Relaxed structures: Fm-3m SrSe(100) on I-42d AgAlSe2(101)

4 cells of SrSe(100) on 2 of AgAlSe2(101), with [001] along [010]; the film is strained by −0.8% and −4.4% in the plane and +0.9% along its normal. The learned potential PET-MAD placed the film on the substrate, for up to three pairs of terminations. DFT then relaxed up to 6 Å on each side of the interface, with the rest of the substrate held and the rest of the film rigid, and the same atoms of each slab alone.

The interface (16 Ag, 16 Al, 56 Se and 24 Sr atoms), relaxed in r2SCAN+rVV10:
112
Lattice="5.9761 0 0 0 12.4091 0 0 0 51.2" pbc="T T F"
Se 3.868 2.917 6.615
Se 0.88 9.122 6.615
Ag 5.735 1.438 7.211
Ag 2.747 7.642 7.211
Ag 5.642 4.197 7.988
Ag 2.654 10.402 7.988
Se 1.631 0.427 8.475
Se 4.619 6.631 8.475
Al 3.069 2.38 8.759
Al 0.081 8.584 8.759
Se 1.736 4.245 9.538
Se 4.724 10.45 9.538
Al 2.989 6.187 10.183
Al 0.001 12.392 10.183
Se 4.474 1.778 10.638
Se 1.486 7.982 10.638
Ag 0 3.775 11.483
Ag 2.988 9.979 11.483
Se 4.264 5.686 12.138
Se 1.276 11.89 12.138
Ag 2.988 1.392 12.793
Ag 0 7.597 12.793
Se 1.494 3.408 13.638
Se 4.482 9.613 13.638
Al 2.988 5.214 14.102
Al 0 11.418 14.102
Se 4.7 0.92 14.757
Se 1.712 7.125 14.757
Al 0 2.831 15.411
Al 2.988 9.036 15.411
Se 4.482 4.637 15.875
Se 1.494 10.842 15.875
Ag 2.988 0.448 16.721
Ag 0 6.653 16.721
Se 1.276 2.359 17.375
Se 4.264 8.564 17.375
Ag 2.988 4.27 18.03
Ag 0 10.475 18.03
Se 4.482 0.082 18.876
Se 1.494 6.286 18.876
Al 0 1.887 19.339
Al 2.988 8.092 19.339
Se 4.7 3.798 19.994
Se 1.712 10.003 19.994
Al 0 5.709 20.649
Al 2.988 11.914 20.649
Se 1.494 1.311 21.113
Se 4.482 7.515 21.113
Ag 3.093 3.251 22.062
Ag 0.049 9.482 22.088
Se 1.237 5.132 22.58
Se 4.344 11.509 22.556
Ag 3.145 6.764 23.267
Ag 0.251 0.886 23.433
Se 1.804 9.007 23.987
Se 4.528 2.799 24.224
Al 5.922 4.723 24.545
Al 3.073 11.038 24.528
Al 5.628 8.687 24.831
Se 4.679 6.61 25.38
Se 1.764 0.33 25.522
Al 2.929 2.392 25.99
Se 4.816 10.478 26.031
Se 1.497 4.242 26.22
Se 3.342 2.411 28.389
Sr 3.007 5.73 28.743
Sr 0.286 2.618 28.832
Sr 3.096 11.716 28.77
Se 2.949 8.712 28.939
Sr 5.951 8.798 28.967
Se 0.124 11.938 29.031
Se 5.974 5.71 29.062
Se 0.118 2.572 31.965
Se 3.04 5.604 31.995
Sr 0.053 5.68 32.048
Sr 3.024 8.746 32.022
Sr 0.086 11.87 32.036
Se 3.075 11.887 31.997
Sr 3.106 2.544 32.08
Se 0.035 8.78 32.075
Sr 0.073 2.557 35.173
Se 3.061 2.557 35.173
Se 0.073 5.66 35.173
Sr 3.061 5.66 35.173
Sr 0.073 8.762 35.173
Se 3.061 8.762 35.173
Se 0.073 11.864 35.173
Sr 3.061 11.864 35.173
Se 0.073 2.557 38.327
Sr 3.061 2.557 38.327
Sr 0.073 5.66 38.327
Se 3.061 5.66 38.327
Se 0.073 8.762 38.327
Sr 3.061 8.762 38.327
Sr 0.073 11.864 38.327
Se 3.061 11.864 38.327
Sr 0.076 2.562 41.484
Se 3.064 2.561 41.457
Se 0.076 5.663 41.457
Sr 3.064 5.665 41.484
Sr 0.076 8.767 41.484
Se 3.064 8.766 41.457
Se 0.076 11.868 41.457
Sr 3.064 11.869 41.484
Sr 3.064 2.562 44.545
Sr 0.076 5.665 44.545
Sr 3.064 8.767 44.545
Sr 0.076 11.869 44.545
Se 0.076 2.563 44.633
Se 3.064 5.665 44.633
Se 0.076 8.768 44.633
Se 3.064 11.87 44.633

The strained slab of Fm-3m SrSe(100) alone (24 Se and 24 Sr atoms), relaxed in r2SCAN+rVV10:
48
Lattice="5.9761 0 0 0 12.4091 0 0 0 28.8" pbc="T T F"
Se 3.048 2.567 6.52
Se 0.06 5.669 6.52
Se 3.048 8.771 6.521
Se 0.06 11.874 6.521
Sr 0.059 2.566 6.605
Sr 3.048 5.669 6.606
Sr 0.06 8.771 6.607
Sr 3.047 11.871 6.606
Se 0.059 2.565 9.692
Sr 3.047 2.564 9.662
Sr 0.059 5.666 9.665
Se 3.046 5.667 9.692
Se 0.059 8.769 9.693
Sr 3.047 8.769 9.665
Sr 0.059 11.872 9.665
Se 3.046 11.871 9.692
Sr 0.058 2.561 12.82
Se 3.046 2.561 12.82
Se 0.058 5.663 12.82
Sr 3.046 5.663 12.82
Sr 0.058 8.765 12.82
Se 3.046 8.765 12.82
Se 0.058 11.867 12.82
Sr 3.046 11.867 12.82
Se 0.058 2.561 15.975
Sr 3.046 2.561 15.975
Sr 0.058 5.663 15.975
Se 3.046 5.663 15.975
Se 0.058 8.765 15.975
Sr 3.046 8.765 15.975
Sr 0.058 11.867 15.975
Se 3.046 11.867 15.975
Sr 0.061 2.566 19.131
Se 3.049 2.565 19.105
Se 0.061 5.667 19.105
Sr 3.049 5.668 19.131
Sr 0.061 8.77 19.131
Se 3.049 8.769 19.105
Se 0.061 11.871 19.105
Sr 3.049 11.873 19.131
Sr 3.049 2.566 22.193
Sr 0.061 5.668 22.193
Sr 3.049 8.771 22.193
Sr 0.061 11.873 22.193
Se 0.061 2.567 22.28
Se 3.049 5.669 22.28
Se 0.061 8.771 22.28
Se 3.049 11.874 22.28

The interface (16 Ag, 16 Al, 56 Se and 24 Sr atoms), relaxed in r2SCAN+rVV10:
112
Lattice="5.9761 0 0 0 12.4091 0 0 0 51.2" pbc="T T F"
Se 1.581 0.528 6.609
Se 4.569 6.733 6.609
Se 1.657 4.367 7.433
Se 4.645 10.572 7.433
Al 2.615 2.254 7.718
Al 5.603 8.458 7.718
Al 3.016 6.144 8.27
Al 0.028 12.348 8.27
Se 4.627 1.885 8.857
Se 1.639 8.09 8.857
Ag 0.173 3.979 9.562
Ag 3.161 10.183 9.562
Se 4.255 5.691 10.289
Se 1.267 11.896 10.289
Ag 3 1.404 10.876
Ag 0.012 7.609 10.876
Se 1.494 3.408 11.779
Se 4.482 9.613 11.779
Al 2.988 5.214 12.243
Al 0 11.418 12.243
Se 4.7 0.92 12.898
Se 1.712 7.125 12.898
Al 0 2.831 13.552
Al 2.988 9.036 13.552
Se 4.482 4.637 14.016
Se 1.494 10.842 14.016
Ag 2.988 0.448 14.862
Ag 0 6.653 14.862
Se 1.276 2.359 15.516
Se 4.264 8.564 15.516
Ag 2.988 4.27 16.171
Ag 0 10.475 16.171
Se 4.482 0.082 17.017
Se 1.494 6.286 17.017
Al 0 1.887 17.48
Al 2.988 8.092 17.48
Se 4.7 3.798 18.135
Se 1.712 10.003 18.135
Al 0 5.709 18.79
Al 2.988 11.914 18.79
Se 1.494 1.311 19.253
Se 4.482 7.515 19.253
Ag 2.988 3.326 20.099
Ag 0 9.531 20.099
Se 1.276 5.237 20.754
Se 4.264 11.442 20.754
Ag 5.866 1.012 21.343
Ag 3.107 7.034 21.478
Se 1.566 9.097 22.165
Se 4.445 3.022 22.271
Al 2.995 10.914 22.705
Al 0.018 4.771 22.751
Se 1.694 0.466 23.194
Se 4.795 6.707 23.465
Al 2.958 2.328 24.021
Al 0.149 8.679 24.032
Se 4.59 10.485 24.42
Se 1.487 4.184 24.568
Ag 5.738 0.551 24.859
Ag 2.771 6.52 25.053
Se 3.763 1.624 26.074
Se 1.155 8.198 26.089
Ag 5.786 3.268 26.309
Ag 3.693 9.009 26.403
Sr 4.933 0.2 28.792
Sr 2.231 3.236 28.85
Sr 5.159 6.423 28.82
Se 4.819 9.508 28.764
Se 1.925 0.126 28.917
Se 5.244 3.367 28.908
Se 2.183 6.301 28.927
Sr 1.847 9.473 28.975
Sr 2.01 0.169 31.994
Se 4.996 0.174 31.96
Se 2.112 3.254 31.989
Sr 5.098 3.285 32.026
Sr 2.086 6.347 31.997
Se 5.076 6.397 31.974
Se 1.976 9.462 32.026
Sr 4.962 9.485 32.016
Se 2.046 0.168 35.14
Sr 5.034 0.168 35.14
Sr 2.046 3.27 35.14
Se 5.034 3.27 35.14
Se 2.046 6.372 35.14
Sr 5.034 6.372 35.14
Sr 2.046 9.475 35.14
Se 5.034 9.475 35.14
Sr 2.046 0.168 38.294
Se 5.034 0.168 38.294
Se 2.046 3.27 38.294
Sr 5.034 3.27 38.294
Sr 2.046 6.372 38.294
Se 5.034 6.372 38.294
Se 2.046 9.475 38.294
Sr 5.034 9.475 38.294
Se 2.049 0.172 41.424
Se 5.037 3.274 41.424
Se 2.049 6.376 41.424
Se 5.037 9.479 41.424
Sr 5.037 0.173 41.45
Sr 2.049 3.275 41.45
Sr 5.037 6.378 41.45
Sr 2.049 9.48 41.45
Sr 2.049 0.173 44.512
Sr 5.037 3.275 44.512
Sr 2.049 6.378 44.512
Sr 5.037 9.48 44.512
Se 5.037 0.174 44.599
Se 2.049 3.276 44.599
Se 5.037 6.378 44.599
Se 2.049 9.481 44.599
